Relaxed surfaces of GaSn4Sb (P63mc)

Miller indices refer to the conventional cell with roughly a = 4.5 Å, c = 22.3 Å. A slab's termination, or an adsorbate's site, needn't be the most stable one. Unless it was free, the lattice is the bulk crystal's, which may come from another functional.

A (10-10) slab (6 Ga, 6 Sb and 24 Sn atoms), relaxed in r2SCAN+rVV10:
36
Lattice="4.5171 0 0 0 22.2817 0 0 0 23.4078" pbc="T T F"
Sn 2.259 2.744 6.645
Sn 2.259 17.865 6.718
Sb 2.259 10.359 7.102
Sn 2.259 15.252 7.737
Ga 2.259 0.388 7.833
Sn 2.259 7.728 7.841
Sn 0 6.172 8.313
Sn 0 13.704 8.331
Sn 0 3.295 8.359
Sn 0 18.522 8.363
Ga 0 11.023 8.452
Sb 0 21.375 8.636
Sn 0 7.362 10.958
Sb 0 10.207 10.996
Sn 0 14.787 11.013
Sn 0 17.609 11.026
Sn 0 2.571 11.091
Ga 0 22.192 11.192
Ga 2.259 11.051 12.215
Sn 2.259 13.711 12.317
Sn 2.259 3.646 12.395
Sn 2.259 6.469 12.382
Sn 2.259 18.503 12.45
Sb 2.259 21.348 12.412
Sb 2.259 10.234 14.772
Sn 2.259 7.381 15.045
Sn 2.259 14.436 15.049
Ga 2.259 22.164 14.956
Sn 2.259 2.563 15.077
Sn 2.259 17.313 15.095
Ga 0 11.529 15.575
Sn 0 18.869 15.566
Sn 0 4.111 15.671
Sb 0 21.5 16.306
Sn 0 6.724 16.69
Sn 0 13.884 16.762

A (11-20) slab (10 Ga, 10 Sb and 40 Sn atoms), relaxed in r2SCAN+rVV10:
60
Lattice="7.8238 0 0 0 22.2817 0 0 0 23.3142" pbc="T T F"
Sn 2.301 2.7 6.655
Sn 5.421 6.396 6.688
Sn 5.523 13.841 6.655
Sn 2.402 17.537 6.688
Sb 2.617 10.292 7.225
Sb 5.207 21.433 7.225
Sn 4.709 3.791 7.648
Sn 3.115 14.932 7.648
Sn 3.081 7.602 7.67
Sn 4.743 18.743 7.67
Ga 2.893 0.362 7.764
Ga 4.93 11.502 7.764
Sn 1.416 3.617 9.273
Sn 1.161 6.436 9.349
Sn 6.308 7.42 9.258
Sn 6.408 14.758 9.273
Sn 6.663 17.577 9.349
Sn 1.516 18.56 9.258
Sn 6.584 2.567 9.353
Ga 1.353 11.052 9.444
Sn 1.24 13.708 9.353
Ga 6.47 22.193 9.444
Sb 6.572 10.243 9.471
Sb 1.252 21.384 9.471
Sn 2.594 2.613 11.657
Sn 5.249 3.604 11.657
Sn 5.17 6.437 11.657
Sn 2.516 7.408 11.657
Sb 2.636 10.249 11.657
Ga 5.239 11.077 11.657
Sn 5.23 13.754 11.657
Sn 2.575 14.745 11.657
Sn 2.654 17.578 11.657
Sn 5.308 18.549 11.657
Sb 5.188 21.39 11.657
Ga 2.585 22.218 11.657
Sb 6.572 10.243 13.843
Sb 1.252 21.384 13.843
Ga 1.353 11.052 13.87
Ga 6.47 22.193 13.87
Sn 6.584 2.567 13.961
Sn 1.416 3.617 14.041
Sn 1.161 6.436 13.965
Sn 1.24 13.708 13.961
Sn 6.408 14.758 14.041
Sn 6.663 17.577 13.965
Sn 6.308 7.42 14.056
Sn 1.516 18.56 14.056
Ga 2.893 0.362 15.55
Sn 3.081 7.602 15.644
Ga 4.93 11.502 15.55
Sn 4.743 18.743 15.644
Sn 4.709 3.791 15.666
Sn 3.115 14.932 15.666
Sb 2.617 10.292 16.089
Sb 5.207 21.433 16.089
Sn 5.421 6.396 16.627
Sn 2.402 17.537 16.627
Sn 2.301 2.7 16.659
Sn 5.523 13.841 16.659

A (11-22) slab (10 Ga, 10 Sb and 40 Sn atoms), relaxed in r2SCAN+rVV10 with the first 24 atoms held:
60
Lattice="7.8238 0 0 0 22.7349 0 0 0 25.1509" pbc="T T F"
Sn 2.608 0.801 10.607
Sn 1.304 12.168 10.607
Sn 5.216 1.793 10.809
Sn 6.52 13.161 10.809
Sn 5.216 4.564 11.37
Sn 6.52 15.931 11.37
Sn 2.608 5.534 11.567
Sn 1.304 16.901 11.567
Sb 2.608 8.312 12.13
Sb 1.304 19.68 12.13
Ga 5.216 9.117 12.293
Ga 6.52 20.484 12.293
Sn 6.52 0.352 12.821
Sn 5.216 11.72 12.821
Sn 1.304 1.344 13.022
Sn 2.608 12.712 13.022
Sn 1.304 4.115 13.584
Sn 2.608 15.482 13.584
Sn 6.52 5.085 13.781
Sn 5.216 16.453 13.781
Sb 6.52 7.863 14.344
Sb 5.216 19.231 14.344
Ga 1.304 8.668 14.507
Ga 2.608 20.036 14.507
Sb 2.741 9.016 7.863
Sb 1.171 20.383 7.863
Sn 6.06 1.408 8.035
Sn 5.676 12.775 8.035
Sn 3.518 6.319 8.122
Sn 0.393 17.687 8.122
Ga 4.928 10.284 8.631
Ga 6.808 21.652 8.631
Sn 0.767 2.153 9.009
Sn 3.145 13.521 9.009
Sn 1.166 4.951 9.102
Sn 2.746 16.318 9.102
Sn 6.284 6.047 9.203
Sn 5.452 17.414 9.203
Sb 6.624 8.732 10.031
Sb 5.112 20.1 10.031
Ga 1.394 9.547 10.112
Ga 2.518 20.914 10.112
Sn 1.233 11.275 15.055
Sn 2.679 22.642 15.055
Sn 5.343 0.965 15.351
Sn 6.393 12.332 15.351
Sn 2.87 4.893 15.918
Sn 1.042 16.26 15.918
Sn 5.536 3.728 16.098
Sn 6.2 15.096 16.098
Ga 4.802 8.726 16.23
Ga 6.934 20.094 16.23
Sb 2.456 7.59 16.648
Sb 1.456 18.957 16.648
Sn 0.543 3.399 16.679
Sn 3.369 14.766 16.679
Sn 0.678 0.6 16.955
Sn 3.234 11.968 16.955
Sn 5.683 10.743 17.709
Sn 6.053 22.111 17.709

A (11-22) slab (10 Ga, 10 Sb and 40 Sn atoms), relaxed in r2SCAN+rVV10 with the first 24 atoms held:
60
Lattice="7.8238 0 0 0 22.7349 0 0 0 25.1509" pbc="T T F"
Sn 2.608 0.801 10.607
Sn 1.304 12.168 10.607
Sn 5.216 1.793 10.809
Sn 6.52 13.161 10.809
Sn 5.216 4.564 11.37
Sn 6.52 15.931 11.37
Sn 2.608 5.534 11.567
Sn 1.304 16.901 11.567
Sb 2.608 8.312 12.13
Sb 1.304 19.68 12.13
Ga 5.216 9.117 12.293
Ga 6.52 20.484 12.293
Sn 6.52 0.352 12.821
Sn 5.216 11.72 12.821
Sn 1.304 1.344 13.022
Sn 2.608 12.712 13.022
Sn 1.304 4.115 13.584
Sn 2.608 15.482 13.584
Sn 6.52 5.085 13.781
Sn 5.216 16.453 13.781
Sb 6.52 7.863 14.344
Sb 5.216 19.231 14.344
Ga 1.304 8.668 14.507
Ga 2.608 20.036 14.507
Sn 3.525 6.238 7.755
Sn 0.386 17.606 7.755
Sb 2.749 8.971 7.87
Sb 1.163 20.339 7.87
Sn 6.108 1.398 8.062
Sn 5.627 12.766 8.062
Ga 4.905 10.27 8.66
Ga 6.831 21.637 8.66
Sn 0.765 2.254 9.076
Sn 1.171 5.055 9.116
Sn 3.147 13.621 9.076
Sn 2.741 16.422 9.116
Sn 6.232 6.052 9.173
Sn 5.504 17.419 9.173
Sb 6.621 8.73 10.039
Sb 5.114 20.097 10.039
Ga 1.395 9.54 10.1
Ga 2.517 20.907 10.1
Sn 1.231 11.277 15.052
Sn 2.681 22.644 15.052
Sn 5.338 0.951 15.34
Sn 6.398 12.318 15.34
Sn 2.819 4.892 15.967
Sn 1.093 16.259 15.967
Sn 5.491 3.715 16.062
Sn 6.245 15.083 16.062
Ga 4.805 8.715 16.224
Ga 6.93 20.082 16.224
Sb 2.451 7.598 16.662
Sb 1.461 18.965 16.662
Sn 0.493 3.43 16.782
Sn 3.419 14.798 16.782
Sn 0.651 0.604 16.914
Sn 3.261 11.972 16.914
Sn 5.684 10.744 17.7
Sn 6.052 22.111 17.7

A (11-21) slab (10 Ga, 10 Sb and 40 Sn atoms), relaxed in r2SCAN+rVV10 with the first 22 atoms held:
60
Lattice="7.8238 0 0 3.9119 22.3958 0 0 0 25.4153" pbc="T T F"
Sb 9.128 21.116 10.796
Ga 6.52 21.933 10.879
Sn 2.608 2.18 11.147
Sn 5.216 3.187 11.249
Sn 5.216 5.999 11.534
Sn 2.608 6.984 11.634
Sb 2.608 9.805 11.92
Ga 5.216 10.622 12.003
Sn 5.216 13.264 12.271
Sn 2.608 14.271 12.373
Sn 10.432 17.083 12.658
Sn 5.216 18.068 12.758
Sb 5.216 20.889 13.043
Ga 10.432 21.706 13.126
Sn 6.52 1.952 13.394
Sn 1.304 2.959 13.496
Sn 1.304 5.772 13.781
Sn 6.52 6.757 13.881
Sb 6.52 9.577 14.167
Ga 9.128 10.394 14.25
Sn 9.128 13.036 14.518
Sn 6.52 14.043 14.62
Sn 5.504 13.812 7.319
Sb 2.664 10.079 7.594
Sn 10.206 17.558 7.711
Ga 4.869 11.397 8.243
Sn 3.385 7.483 8.369
Sn 3.129 14.879 8.401
Sn 6.029 2.585 8.486
Sb 5.229 21.396 8.608
Sn 4.725 18.672 8.8
Ga 6.825 0.157 9.225
Sn 6.222 7.218 9.169
Sn 0.8 3.291 9.34
Sn 1.076 6.097 9.295
Sb 6.567 9.979 9.775
Ga 9.157 10.816 9.798
Sn 9.077 13.483 9.964
Sn 6.398 14.51 10
Sn 6.614 17.323 10.377
Sn 9.299 18.307 10.365
Sn 6.63 16.855 14.915
Sn 9.301 17.82 15.139
Sb 9.086 20.647 15.186
Ga 6.494 21.466 15.327
Sn 2.678 1.717 15.656
Sn 5.342 2.806 15.849
Ga 4.797 10.667 15.917
Sn 2.854 6.78 16.038
Sn 5.516 5.631 16.306
Sn 3.145 14.109 16.355
Sb 2.468 9.542 16.486
Sn 4.742 17.836 16.735
Sn 8.35 5.355 16.941
Ga 10.729 21.709 17.028
Sn 5.573 12.897 17.135
Sb 5.225 20.472 17.445
Sn 0.693 2.596 17.481
Sn 10.204 16.576 17.599
Sn 6.057 1.476 18.358

A (11-21) slab (10 Ga, 10 Sb and 40 Sn atoms), relaxed in r2SCAN+rVV10 with the first 22 atoms held:
60
Lattice="7.8238 0 0 3.9119 22.3958 0 0 0 25.4153" pbc="T T F"
Sb 9.128 21.116 10.796
Ga 6.52 21.933 10.879
Sn 2.608 2.18 11.147
Sn 5.216 3.187 11.249
Sn 5.216 5.999 11.534
Sn 2.608 6.984 11.634
Sb 2.608 9.805 11.92
Ga 5.216 10.622 12.003
Sn 5.216 13.264 12.271
Sn 2.608 14.271 12.373
Sn 10.432 17.083 12.658
Sn 5.216 18.068 12.758
Sb 5.216 20.889 13.043
Ga 10.432 21.706 13.126
Sn 6.52 1.952 13.394
Sn 1.304 2.959 13.496
Sn 1.304 5.772 13.781
Sn 6.52 6.757 13.881
Sb 6.52 9.577 14.167
Ga 9.128 10.394 14.25
Sn 9.128 13.036 14.518
Sn 6.52 14.043 14.62
Sn 5.503 13.794 7.331
Sb 2.722 9.994 7.6
Sn 3.502 7.269 7.749
Sn 10.207 17.562 7.715
Ga 4.87 11.377 8.251
Sn 3.137 14.884 8.412
Sn 6.09 2.611 8.515
Sb 5.233 21.379 8.616
Sn 4.729 18.66 8.811
Sn 6.211 7.254 9.192
Ga 6.85 0.173 9.255
Sn 1.152 6.265 9.26
Sn 0.771 3.474 9.471
Sb 6.599 10.002 9.786
Ga 9.202 10.79 9.77
Sn 9.089 13.458 9.956
Sn 6.409 14.5 10.003
Sn 6.621 17.309 10.384
Sn 9.296 18.306 10.369
Sn 6.633 16.855 14.915
Sn 9.303 17.819 15.141
Sb 9.088 20.649 15.194
Ga 6.494 21.461 15.324
Sn 2.68 1.711 15.652
Sn 5.325 2.799 15.835
Ga 4.806 10.669 15.916
Sn 2.828 6.786 16.072
Sn 5.495 5.62 16.292
Sn 3.142 14.102 16.363
Sb 2.473 9.548 16.49
Sn 4.737 17.828 16.733
Sn 8.324 5.396 17.02
Ga 10.744 21.704 17.029
Sn 5.575 12.901 17.135
Sn 0.656 2.594 17.43
Sb 5.232 20.463 17.447
Sn 10.197 16.572 17.601
Sn 6.051 1.479 18.345

A (10-11) slab (12 Ga, 12 Sb and 48 Sn atoms), relaxed in r2SCAN+rVV10 with the first 28 atoms held:
72
Lattice="9.0342 0 0 2.2585 22.6225 0 0 0 25.8389" pbc="T T F"
Sn 4.517 13.131 10.81
Sn 9.034 13.131 10.81
Ga 2.259 21.714 10.993
Ga 6.776 21.714 10.993
Sn 4.517 1.707 11.452
Sn 9.034 1.707 11.452
Sn 4.517 17.887 11.645
Sn 9.034 17.887 11.645
Sb 4.517 20.679 12.135
Sb 9.034 20.679 12.135
Sn 4.517 6.463 12.287
Sn 9.034 6.463 12.287
Sb 4.517 9.255 12.777
Sb 9.034 9.255 12.777
Sn 2.259 2.479 12.912
Sn 6.776 2.479 12.912
Sn 2.259 5.263 13.4
Sn 6.776 5.263 13.4
Sn 4.517 13.677 13.554
Sn 9.034 13.677 13.554
Sn 4.517 16.461 14.043
Sn 9.034 16.461 14.043
Ga 2.259 9.839 14.204
Ga 6.776 9.839 14.204
Sn 2.259 12.454 14.663
Sn 6.776 12.454 14.663
Ga 4.517 21.037 14.846
Ga 9.034 21.037 14.846
Sn 6.902 0.425 7.361
Sn 2.877 18.628 7.476
Sb 6.801 21.318 8.355
Sb 2.321 21.359 8.361
Sn 5.636 18.692 8.504
Ga 2.324 0.13 8.56
Sn 8.316 2.841 8.88
Sn 5.266 2.919 8.891
Sb 2.271 9.891 8.952
Sb 6.792 10.201 9.017
Sn 6.766 14.08 9.216
Sn 2.321 2.716 9.318
Sn 2.266 7.162 9.312
Sn 6.8 7.5 9.267
Sn 4.662 5.72 9.476
Sn 8.915 5.671 9.484
Sn 2.253 17.362 10.024
Sn 2.266 14.568 10.132
Sn 6.826 16.803 10.226
Ga 4.451 10.502 10.418
Ga 9.128 10.507 10.424
Sn 6.854 1.022 15.373
Sn 2.155 1.053 15.38
Sn 6.799 17.388 15.515
Sn 2.278 17.201 15.613
Sb 2.247 20.055 15.968
Sb 6.756 20.169 16.089
Sn 2.454 5.705 16.198
Sn 6.639 5.705 16.203
Sn 4.525 2.255 16.301
Sb 2.249 8.536 16.556
Sb 6.812 8.547 16.552
Sn 9.066 4.366 16.68
Sn 8.996 1.62 17.174
Sn 5.596 15.48 17.236
Ga 4.527 9.706 17.444
Ga 9.053 9.835 17.409
Sn 2.39 13.036 17.426
Sn 6.714 12.865 17.478
Ga 3.836 21.664 17.797
Sn 4.542 4.636 17.857
Sn 2.883 15.822 18.078
Sn 9.114 12.027 18.875
Sn 4.487 11.789 18.995

A (21-30) slab (14 Ga, 14 Sb and 56 Sn atoms), relaxed in r2SCAN+rVV10 with the first 36 atoms held:
84
Lattice="11.9511 0 0 0 22.2817 0 0 0 23.6442" pbc="T T F"
Sn 5.976 2.649 10.097
Sn 5.976 7.478 10.097
Sb 5.976 10.313 10.097
Sn 5.976 14.802 10.097
Sn 5.976 17.629 10.097
Ga 5.976 22.275 10.097
Sn 8.536 3.661 10.59
Sn 8.536 6.488 10.59
Ga 8.536 11.134 10.59
Sn 8.536 13.789 10.59
Sn 8.536 18.619 10.59
Sb 8.536 21.454 10.59
Sn 1.707 2.649 11.576
Sn 1.707 7.478 11.576
Sb 1.707 10.313 11.576
Sn 1.707 14.802 11.576
Sn 1.707 17.629 11.576
Ga 1.707 22.275 11.576
Sn 4.268 3.661 12.069
Sn 4.268 6.488 12.069
Ga 4.268 11.134 12.069
Sn 4.268 13.789 12.069
Sn 4.268 18.619 12.069
Sb 4.268 21.454 12.069
Sn 9.39 2.649 13.054
Sn 9.39 7.478 13.054
Sb 9.39 10.313 13.054
Sn 9.39 14.802 13.054
Sn 9.39 17.629 13.054
Ga 9.39 22.275 13.054
Sn 0 3.661 13.547
Sn 0 6.488 13.547
Ga 0 11.134 13.547
Sn 0 13.789 13.547
Sn 0 18.619 13.547
Sb 0 21.454 13.547
Sn 2.337 2.756 6.604
Sn 2.328 17.643 6.666
Sb 2.493 10.392 7.224
Sn 5.536 13.978 7.333
Sn 5.543 6.464 7.383
Sb 5.108 21.483 7.707
Ga 2.759 0.446 7.842
Sn 3.095 7.76 7.812
Sn 2.977 15.095 7.79
Sn 4.465 3.893 8.068
Sn 4.457 18.816 8.058
Sn 10.095 2.906 8.244
Ga 4.646 11.625 8.175
Sn 10.09 17.898 8.251
Sb 10.209 10.447 8.59
Sn 0.892 3.554 9.015
Sn 0.952 6.401 9.005
Sn 0.844 13.745 9.021
Sn 0.87 18.531 9.03
Sn 10.478 7.772 9.067
Sn 10.431 15.244 9.129
Ga 10.464 0.465 9.221
Ga 0.811 11.081 9.191
Sb 0.849 21.404 9.197
Sb 5.127 10.263 14.448
Ga 7.462 11.605 14.423
Sn 7.495 4.103 14.515
Ga 5.165 22.222 14.453
Sn 5.132 2.605 14.623
Sn 5.106 7.39 14.614
Sn 5.083 14.695 14.629
Sn 5.023 17.541 14.639
Sn 7.448 18.913 14.577
Sb 7.718 21.588 15.054
Sn 7.836 6.758 15.393
Sn 7.832 14.047 15.4
Ga 1.33 0.484 15.47
Sn 1.519 7.675 15.586
Sn 1.511 15.034 15.576
Ga 3.217 11.587 15.802
Sn 2.881 18.9 15.832
Sn 2.998 3.954 15.854
Sb 0.867 10.342 15.937
Sn 0.439 2.837 16.311
Sn 0.433 17.605 16.261
Sb 3.482 21.532 16.42
Sn 3.647 6.503 16.979
Sn 3.639 13.897 17.04

A (10-12) slab (12 Ga, 12 Sb and 48 Sn atoms), relaxed in r2SCAN+rVV10 with the first 32 atoms held:
72
Lattice="9.0342 0 0 0 23.6154 0 0 0 25.3187" pbc="T T F"
Sn 0 12.147 10.461
Sn 4.517 12.147 10.461
Sn 2.259 16.201 10.503
Sn 6.776 16.201 10.503
Sn 2.259 1.294 10.797
Sn 6.776 1.294 10.797
Sn 0 5.328 10.831
Sn 4.517 5.328 10.831
Sn 2.259 3.962 11.733
Sn 6.776 3.962 11.733
Sb 0 8.002 11.77
Sb 4.517 8.002 11.77
Ga 2.259 20.585 12.042
Ga 6.776 20.585 12.042
Sn 0 16.703 12.061
Sn 4.517 16.703 12.061
Sn 2.259 23.09 12.922
Sn 6.776 23.09 12.922
Sb 0 19.378 13
Sb 4.517 19.378 13
Ga 2.259 8.345 13.272
Ga 6.776 8.345 13.272
Sn 0 12.238 13.257
Sn 4.517 12.238 13.257
Sn 2.259 10.851 14.152
Sn 6.776 10.851 14.152
Sn 0 14.905 14.194
Sn 4.517 14.905 14.194
Sn 0 -0.002 14.488
Sn 4.517 -0.002 14.488
Sn 2.259 4.032 14.522
Sn 6.776 4.032 14.522
Sn 4.593 4.434 8.002
Sn 0.045 4.51 7.964
Sb 2.255 8.99 8.168
Sb 6.817 9.038 8.202
Sn 1.758 17.967 8.175
Sn 2.369 6.205 8.252
Sn 6.783 6.255 8.281
Sn 4.528 1.209 8.972
Sn 8.035 18.242 9.05
Ga 0.078 22.279 9.001
Sn 0.004 1.385 9.072
Sn 6.786 13.519 9.2
Sb 6.873 20.804 9.342
Ga 4.416 22.172 9.331
Sb 2.201 20.606 9.359
Ga 0.043 9.576 9.619
Ga 4.506 9.563 9.603
Sn 2.254 13.527 9.849
Sb 2.29 6.727 15.405
Sb 6.776 6.73 15.402
Sn 2.288 15.732 15.695
Sn 6.743 15.725 15.722
Ga 0.032 19.357 15.694
Ga 4.561 19.356 15.699
Sn 4.511 2.588 15.814
Sn 9.031 2.597 15.817
Ga 0.018 7.715 16.516
Ga 4.534 7.83 16.513
Sb 2.291 18.333 16.782
Sb 6.814 18.331 16.803
Sn 0.066 21.859 16.812
Sn 4.574 21.867 16.802
Sn 2.334 0.223 16.904
Sn 6.872 0.208 16.894
Sn 2.203 10.761 17.005
Sn 6.851 10.773 17.006
Sn 7.697 13.478 17.138
Sn 1.487 13.498 17.246
Sn 0.004 9.513 18.396
Sn 4.529 9.75 18.35

A (10-13) slab (12 Ga, 12 Sb and 48 Sn atoms), relaxed in r2SCAN+rVV10 with the first 42 atoms held:
72
Lattice="9.0342 0 0 2.2585 25.1833 0 0 0 26.0115" pbc="T T F"
Sn 2.259 6.009 10.628
Sn 6.776 6.009 10.628
Sn 4.517 14.312 10.58
Sn 9.034 14.312 10.58
Ga 2.259 22.746 10.601
Ga 6.776 22.746 10.601
Sn 4.517 4.525 11.32
Sn 9.034 4.525 11.32
Sn 2.259 12.808 11.262
Sn 6.776 12.808 11.262
Sb 4.517 21.412 11.372
Sb 9.034 21.412 11.372
Sn 2.259 25.096 11.839
Sn 6.776 25.096 11.839
Sb 2.259 8.517 11.949
Sb 6.776 8.517 11.949
Sn 4.517 16.813 11.897
Sn 9.034 16.813 11.897
Sn 2.259 0.201 13.464
Sn 6.776 0.201 13.464
Ga 4.517 8.636 13.485
Ga 9.034 8.636 13.485
Sn 2.259 17.081 13.512
Sn 6.776 17.081 13.512
Sn 2.259 12.489 14.041
Sn 6.776 12.489 14.041
Sn 4.517 4.186 14.089
Sn 9.034 4.186 14.089
Ga 4.517 20.924 14.062
Ga 9.034 20.924 14.062
Sn 4.517 10.985 14.723
Sn 9.034 10.985 14.723
Sn 2.259 2.702 14.782
Sn 6.776 2.702 14.782
Sb 2.259 19.589 14.833
Sb 6.776 19.589 14.833
Sn 4.517 23.273 15.3
Sn 9.034 23.273 15.3
Sb 4.517 6.694 15.41
Sb 9.034 6.694 15.41
Sn 2.259 14.99 15.359
Sn 6.776 14.99 15.359
Sn 2.236 19.355 7.842
Sb 6.723 22.421 7.814
Sb 2.275 22.31 7.896
Sn 2.228 1.234 8.133
Ga 9.046 23.505 8.737
Ga 4.455 23.748 8.693
Sn 6.761 1.008 8.992
Sn 6.727 19.876 9.167
Sn 4.309 2.026 9.95
Sn 9.204 2.035 9.966
Sn 4.167 18.962 9.989
Sn 9.307 18.962 9.962
Ga 3.279 10.516 10.623
Ga 5.763 10.512 10.61
Sn 6.773 24.586 16.442
Sn 4.515 13.771 16.546
Sn 9.037 13.761 16.544
Sn 2.261 24.477 16.49
Sn 6.792 9.741 16.786
Sn 2.28 9.753 16.802
Ga 2.223 7.006 16.862
Ga 6.815 6.998 16.865
Sn 2.144 2.679 17.62
Sn 6.918 2.664 17.621
Sn 4.543 11.173 17.936
Sn 9.046 11.165 17.918
Sn 4.522 1.3 18.556
Sn 9.054 1.028 18.654
Sb 7.566 5.241 18.78
Sb 1.479 5.251 18.782

A (10-13) slab (12 Ga, 12 Sb and 48 Sn atoms), relaxed in r2SCAN+rVV10 with the first 42 atoms held:
72
Lattice="9.0342 0 0 2.2585 25.1833 0 0 0 26.0115" pbc="T T F"
Sn 2.259 6.009 10.628
Sn 6.776 6.009 10.628
Sn 4.517 14.312 10.58
Sn 9.034 14.312 10.58
Ga 2.259 22.746 10.601
Ga 6.776 22.746 10.601
Sn 4.517 4.525 11.32
Sn 9.034 4.525 11.32
Sn 2.259 12.808 11.262
Sn 6.776 12.808 11.262
Sb 4.517 21.412 11.372
Sb 9.034 21.412 11.372
Sn 2.259 25.096 11.839
Sn 6.776 25.096 11.839
Sb 2.259 8.517 11.949
Sb 6.776 8.517 11.949
Sn 4.517 16.813 11.897
Sn 9.034 16.813 11.897
Sn 2.259 0.201 13.464
Sn 6.776 0.201 13.464
Ga 4.517 8.636 13.485
Ga 9.034 8.636 13.485
Sn 2.259 17.081 13.512
Sn 6.776 17.081 13.512
Sn 2.259 12.489 14.041
Sn 6.776 12.489 14.041
Sn 4.517 4.186 14.089
Sn 9.034 4.186 14.089
Ga 4.517 20.924 14.062
Ga 9.034 20.924 14.062
Sn 4.517 10.985 14.723
Sn 9.034 10.985 14.723
Sn 2.259 2.702 14.782
Sn 6.776 2.702 14.782
Sb 2.259 19.589 14.833
Sb 6.776 19.589 14.833
Sn 4.517 23.273 15.3
Sn 9.034 23.273 15.3
Sb 4.517 6.694 15.41
Sb 9.034 6.694 15.41
Sn 2.259 14.99 15.359
Sn 6.776 14.99 15.359
Sn 2.224 19.368 7.843
Sb 6.722 22.452 7.827
Sb 2.261 22.33 7.915
Sn 2.244 1.337 8.127
Ga 4.44 23.836 8.558
Ga 9.045 23.602 8.722
Sn 6.776 1.102 8.81
Sn 6.698 19.881 9.126
Sn 4.354 2.021 9.953
Sn 9.192 2.029 9.972
Sn 4.15 18.961 9.993
Sn 9.279 18.968 9.956
Ga 3.28 10.517 10.629
Ga 5.756 10.516 10.623
Sn 2.262 24.455 16.499
Sn 6.774 24.559 16.457
Sn 4.516 13.776 16.556
Sn 9.037 13.772 16.565
Sn 2.268 9.741 16.793
Sn 6.771 9.733 16.78
Ga 2.221 6.992 16.866
Ga 6.814 6.988 16.868
Sn 2.138 2.672 17.619
Sn 6.917 2.669 17.618
Sn 4.525 11.176 17.929
Sn 9.032 11.162 17.903
Sn 4.525 1.317 18.532
Sn 9.046 1.035 18.649
Sb 1.475 5.242 18.792
Sb 7.566 5.24 18.794

A (20-21) slab (12 Ga, 12 Sb and 48 Sn atoms), relaxed in r2SCAN+rVV10 with the first 28 atoms held:
72
Lattice="4.5171 0 0 2.2585 44.7347 0 0 0 26.95" pbc="T T F"
Sn 4.517 2.182 11.269
Ga 4.517 33.059 11.362
Sn 4.517 35.705 11.594
Sn 4.517 6.993 11.691
Sb 4.517 9.817 11.939
Sn 4.517 40.516 12.016
Sn 4.517 14.289 12.332
Sb 4.517 43.34 12.264
Sn 4.517 17.105 12.579
Sn 2.259 3.077 12.657
Sn 2.259 5.893 12.904
Ga 4.517 21.733 12.985
Sn 4.517 24.379 13.218
Ga 2.259 10.521 13.31
Sn 2.259 13.166 13.542
Sn 4.517 29.19 13.64
Sb 4.517 32.013 13.888
Sn 2.259 17.977 13.965
Sb 2.259 20.801 14.213
Sn 4.517 36.485 14.28
Sn 4.517 39.302 14.528
Sn 2.259 25.273 14.605
Sn 2.259 28.089 14.852
Ga 4.517 43.93 14.934
Sn 2.259 1.84 15.166
Ga 2.259 32.717 15.259
Sn 2.259 35.363 15.491
Sn 2.259 6.651 15.588
Sn 2.259 2.213 7.064
Sb 2.259 10.226 8.073
Ga 4.517 44.513 8.225
Sn 2.259 17.754 8.264
Sn 2.259 7.516 8.446
Sn 4.517 3.092 8.607
Sb 2.259 43.082 8.691
Sn 2.259 24.936 8.846
Sn 4.517 5.96 8.944
Sn 2.259 15.067 9.059
Ga 4.517 10.796 9.458
Sn 4.517 13.479 9.56
Ga 2.259 22.474 9.794
Sn 4.517 18.218 9.982
Sb 2.259 32.493 9.969
Sn 2.259 40.109 10.277
Sb 4.517 21.067 10.396
Sn 2.259 29.792 10.35
Sn 4.517 25.401 10.581
Sn 4.517 28.251 10.899
Sn 2.259 37.332 11.058
Ga 2.259 44.247 11.098
Sb 2.259 9.496 15.758
Sn 4.517 3.345 15.947
Sn 2.259 40.334 15.92
Sn 2.259 13.711 16.32
Sb 2.259 43.161 16.257
Sn 2.259 16.568 16.493
Ga 4.517 10.757 16.619
Ga 2.259 21.362 16.823
Sn 4.517 5.855 17.193
Sn 2.259 24.016 17.198
Sn 4.517 17.98 17.302
Sn 2.259 28.77 17.596
Sb 2.259 31.639 17.7
Sn 4.517 13.015 17.979
Sn 4.517 25.492 17.971
Sb 4.517 20.588 18.108
Sn 2.259 36.107 18.222
Sn 4.517 40.772 18.428
Ga 4.517 32.947 18.499
Sn 2.259 38.962 18.538
Sn 4.517 28 19.207
Sn 4.517 35.223 19.805
